Relaxed surfaces of Ba3ZnO4 (R-3c)

Miller indices refer to the conventional cell with roughly a = 7.9 Å, c = 16.5 Å. A slab's termination, or an adsorbate's site, needn't be the most stable one. Unless it was free, the lattice is the bulk crystal's, which may come from another functional.

A (0001) slab (24 Ba, 32 O and 8 Zn atoms), relaxed in r2SCAN with the first 30 atoms held:
64
Lattice="7.9045 0 0 0 13.691 0 0 0 26.8228" pbc="T T F"
Zn 0 0 12.034
Ba 3.255 0 12.034
O 6.027 0 12.034
O 0.939 1.626 12.034
Ba 6.277 2.819 12.034
Ba 2.325 4.027 12.034
O 4.891 5.219 12.034
O 2.074 6.845 12.034
Zn 3.952 6.845 12.034
Ba 7.207 6.845 12.034
O 4.891 8.472 12.034
Ba 2.325 9.664 12.034
Ba 6.277 10.872 12.034
O 0.939 12.065 12.034
O 0 4.564 13.411
O 3.952 11.409 13.411
O 3.013 0.655 14.789
Ba 0.698 2.282 14.789
Zn 3.952 2.282 14.789
O 5.83 2.282 14.789
O 3.013 3.908 14.789
Ba 5.58 5.1 14.789
Ba 1.627 6.309 14.789
O 6.965 7.501 14.789
Zn 0 9.127 14.789
O 1.878 9.127 14.789
Ba 4.65 9.127 14.789
O 6.965 10.754 14.789
Ba 1.627 11.946 14.789
Ba 5.58 13.154 14.789
O 7.883 0.019 8.791
Zn 0.039 4.693 9.225
Ba 5.581 0.411 9.296
Ba 1.483 1.768 9.295
O 1.933 4.785 9.322
O 6.935 6.317 9.279
O 3.089 9.546 9.317
Zn 3.946 11.253 9.286
Ba 0.742 11.527 9.267
O 6.943 3.126 9.442
Ba 4.679 4.441 9.369
Ba 1.526 7.453 9.352
Ba 5.655 8.642 9.354
O 5.835 11.194 9.412
O 3.08 12.888 9.49
O 3.983 2.382 10.577
O 7.9 9.043 10.658
O 3.957 6.929 16.165
O 7.874 13.591 16.246
O 0.872 3.085 17.332
O 6.022 4.779 17.411
O 4.914 12.847 17.381
Ba 2.469 0.514 17.528
Ba 6.276 1.871 17.527
Zn 0.006 4.719 17.537
O 0.864 6.427 17.505
Ba 6.202 7.331 17.469
Ba 2.426 8.519 17.471
O 4.921 9.656 17.544
O 2.019 11.188 17.501
Ba 7.178 11.532 17.454
Ba 3.21 4.445 17.555
Zn 3.913 11.28 17.598
O 3.973 2.262 18.032

A (0001) slab (12 Ba, 16 O and 4 Zn atoms), relaxed in r2SCAN with the first 16 atoms held:
32
Lattice="7.9045 0 0 -3.9522 6.8455 0 0 0 25.445" pbc="T T F"
O 3.952 2.282 10.656
Zn 0 0 12.034
Ba 3.255 0 12.034
O 6.027 0 12.034
O 0.939 1.626 12.034
Ba -1.627 2.819 12.034
Ba 2.325 4.027 12.034
O -3.013 5.219 12.034
O 0 4.564 13.411
O 3.013 0.655 14.789
Ba 0.698 2.282 14.789
Zn 3.952 2.282 14.789
O 5.83 2.282 14.789
O 3.013 3.908 14.789
Ba -2.325 5.1 14.789
Ba 1.627 6.309 14.789
Ba 5.606 0.545 9.317
Ba 1.621 1.718 9.317
Zn 0 4.564 9.284
Ba 4.629 4.582 9.317
O -1.022 3.002 9.416
O 1.863 4.459 9.416
O -0.841 6.23 9.416
O 0 0 9.728
O 0 0 16.502
Ba 2.297 0.439 17.482
Ba 6.375 1.77 17.482
Ba 3.184 4.636 17.482
O 0.956 2.92 17.552
O -1.901 4.558 17.552
O 0.946 6.213 17.552
Zn 0 4.564 17.676

A (10-14) slab (18 Ba, 24 O and 6 Zn atoms), relaxed in r2SCAN:
48
Lattice="7.9045 0 0 0 10.6623 0 0 0 25.791" pbc="T T F"
Ba 6.401 4.494 8.193
Ba 1.503 9.825 8.193
O 0.967 3.512 8.655
O 6.938 8.843 8.655
Zn 0.011 2.121 9.398
Ba 3.329 2.213 9.385
O 4.235 4.935 9.411
Ba 4.576 7.544 9.385
Zn 7.893 7.453 9.398
O 3.669 10.266 9.411
O 6.035 2.333 9.466
O 1.869 7.664 9.466
O 0.826 0.632 10.157
O 7.078 5.963 10.157
Ba 1.776 5.126 10.545
Ba 6.129 10.457 10.545
Ba 5.649 4.055 11.623
Ba 2.255 9.387 11.623
O 3.009 2.924 11.918
O 4.895 8.255 11.918
Ba 0.599 1.608 12.895
Zn 3.932 1.608 12.895
O 5.809 1.608 12.895
O 0 4.273 12.895
O 2.096 6.939 12.895
Zn 3.972 6.939 12.895
Ba 7.306 6.939 12.895
O 0 9.604 12.895
O 3.009 0.291 13.873
O 4.895 5.622 13.873
Ba 2.255 4.491 14.168
Ba 5.649 9.822 14.168
Ba 6.129 3.421 15.246
Ba 1.776 8.752 15.246
O 0.826 2.584 15.634
O 7.078 7.915 15.634
O 6.035 0.883 16.325
O 1.869 6.214 16.325
Ba 3.329 1.003 16.406
Zn 0.011 1.094 16.393
O 3.669 3.612 16.38
Ba 4.576 6.334 16.406
Zn 7.893 6.425 16.393
O 4.235 8.943 16.38
O 6.938 5.035 17.136
O 0.967 10.366 17.136
Ba 1.503 4.053 17.598
Ba 6.401 9.384 17.598

A (11-20) slab (18 Ba, 24 O and 6 Zn atoms), relaxed in r2SCAN:
48
Lattice="7.1556 0 0 -1.5761 10.5451 0 0 0 27.4604" pbc="T T F"
O 2.396 7.909 8.028
Ba 3.643 5.609 8.292
Ba 1.148 10.209 8.292
O 4.366 1.418 9.059
Ba -0.394 2.636 9.088
O 2.002 3.854 9.059
O 0.589 0.178 9.636
O 5.779 5.095 9.636
Zn 3.184 2.636 9.811
Zn 2.396 7.909 9.862
Ba -1.182 7.909 10.425
O 3.353 6.591 10.782
O 1.438 9.226 10.782
Ba 5.005 0.506 11.487
Ba 1.362 4.767 11.487
O 3.184 2.636 11.738
O -0.394 2.636 11.921
Ba 1.451 0.489 12.049
Ba 4.917 4.784 12.049
O -0.184 6.695 12.619
O 4.975 9.122 12.619
Ba 2.396 7.909 13.035
O 3.578 0 13.73
O 2.79 5.273 13.73
Zn -1.182 7.909 13.663
Zn -0.394 2.636 13.798
Ba 3.184 2.636 14.426
O 0.604 1.423 14.841
O 5.764 3.85 14.841
Ba 0.663 5.761 15.412
Ba 4.129 10.056 15.412
O -1.182 7.909 15.539
O 2.396 7.909 15.722
Ba 4.217 5.778 15.974
Ba 0.574 10.04 15.974
O 4.141 1.319 16.678
O 2.226 3.954 16.678
Ba -0.394 2.636 17.036
Zn 3.184 2.636 17.598
Zn 2.396 7.909 17.65
O -0.199 5.451 17.824
O 4.99 10.367 17.824
O 3.578 6.691 18.401
Ba -1.182 7.909 18.373
O 1.214 9.127 18.401
Ba 4.431 0.336 19.169
Ba 1.936 4.936 19.169
O 3.184 2.636 19.432

A (01-15) slab (48 Ba, 64 O and 16 Zn atoms), relaxed in r2SCAN with the first 42 atoms held:
128
Lattice="13.2727 0 0 -4.7075 15.0918 0 0 0 27.7845" pbc="T T F"
Ba 10.835 1.675 11.922
Ba 8.482 9.221 11.922
O 9.046 3.805 12.44
O -0.85 3.875 12.403
O 2.527 3.945 12.366
O -3.203 11.421 12.403
O 6.693 11.351 12.44
O 0.173 11.491 12.366
Ba 0.738 6.075 12.885
Ba -1.616 13.621 12.885
O 8.487 0.68 13.148
Zn 7.928 2.473 13.148
Ba 6.959 5.58 13.148
O 6.133 8.226 13.148
Zn 5.574 10.019 13.148
Ba 4.605 13.126 13.148
Ba 0.876 1.978 13.411
Ba -1.478 9.524 13.411
O 3.433 1.071 13.892
O 6.25 2.933 13.855
O -1.738 6.754 13.929
O 1.079 8.617 13.892
O 3.897 10.479 13.855
O -4.092 14.3 13.929
Ba 5.99 0.164 14.374
Ba 3.636 7.71 14.374
O 11.651 1.461 14.637
Ba 10.826 4.108 14.637
Zn 9.857 7.215 14.637
O 9.298 9.007 14.637
Ba 8.472 11.653 14.637
Zn 7.503 14.761 14.637
Ba 3.774 3.613 14.899
Ba 1.42 11.159 14.899
O 8.738 5.882 15.344
O 6.385 13.428 15.344
O 1.985 5.743 15.418
O 5.362 5.812 15.381
O -0.369 13.289 15.418
O 3.008 13.358 15.381
Ba 9.303 0.466 15.863
Ba 6.949 8.012 15.863
O 9.975 10.186 8.319
Ba 4.39 3.5 8.473
Ba 2.109 11.198 8.526
Zn 10.287 3.497 8.649
O 1.851 13.562 8.561
O 9.993 5.211 8.666
Zn 8.321 10.905 8.655
Ba 9.253 7.833 8.764
Ba 6.948 14.983 8.792
O 7.527 12.561 8.869
Ba 2.099 7.406 9.127
Ba -0.115 14.867 9.099
O 10.034 1.861 9.203
O 2.804 5.077 9.314
O 2.81 1.894 9.444
O 3.759 9.45 9.484
O 0.408 9.567 9.549
O 6.119 2.007 9.564
O 7.257 9.481 9.553
Ba 5.471 11.448 9.992
Zn 1.68 0.517 10.067
Ba 7.661 4.119 10.102
Ba -1.814 11.161 10.064
Ba 0.799 3.718 10.207
Zn -0.699 8.18 10.174
Ba 3.191 15.033 10.196
O -0.029 6.43 10.34
O -2.352 13.877 10.296
Ba 5.547 7.647 10.48
O -0.054 1.002 10.613
O 5.785 14.257 10.84
O 5.382 4.837 10.861
O 8.113 6.641 10.907
O -2.4 8.504 10.894
O 3.037 12.259 11.096
Zn 3.5 5.254 11.255
Ba 10.738 5.794 11.375
Ba 8.4 13.239 11.402
Zn 1.307 12.814 11.624
O 0.74 14.616 11.636
O 3.116 7.121 11.7
Ba 4.574 2.206 11.771
Ba 2.213 9.741 11.769
Ba -0.062 7.481 16.013
Ba -2.408 15.039 16.016
O 1.396 2.566 16.085
O -0.935 10.163 16.149
Zn -1.503 11.965 16.16
Ba 7.047 3.894 16.409
Ba 4.678 11.54 16.382
Zn 1.012 4.434 16.529
O -3.233 12.521 16.688
O 6.912 1.184 16.89
O 9.672 3.047 16.877
O -0.87 4.85 16.924
O 7.292 10.523 16.945
O 4.566 8.686 17.172
Ba 12.238 2.041 17.304
O 4.541 3.257 17.444
O 2.157 10.902 17.489
Zn 5.211 1.508 17.61
Ba 3.713 5.97 17.577
Ba 9.887 9.746 17.589
Ba 10.124 5.569 17.683
Zn 2.832 9.171 17.717
Ba 1.618 13.618 17.721
Ba 7.607 13.331 17.792
O 4.104 0.121 18.235
O 10.528 0.207 18.232
O -1.607 7.68 18.22
O 0.753 0.238 18.301
O 1.702 7.794 18.34
O 1.708 4.611 18.471
O 7.75 7.827 18.581
Ba 2.413 2.281 18.657
Ba -0.08 9.913 18.685
O 5.551 12.218 18.915
Ba 8.532 1.854 19.021
Ba 6.129 9.796 18.993
O 7.792 4.476 19.118
Zn 7.498 6.191 19.136
Zn 4.756 13.874 19.13
O -2.047 11.217 19.224
Ba 0.122 6.188 19.312
Ba -2.305 13.581 19.259
O 3.102 14.593 19.465
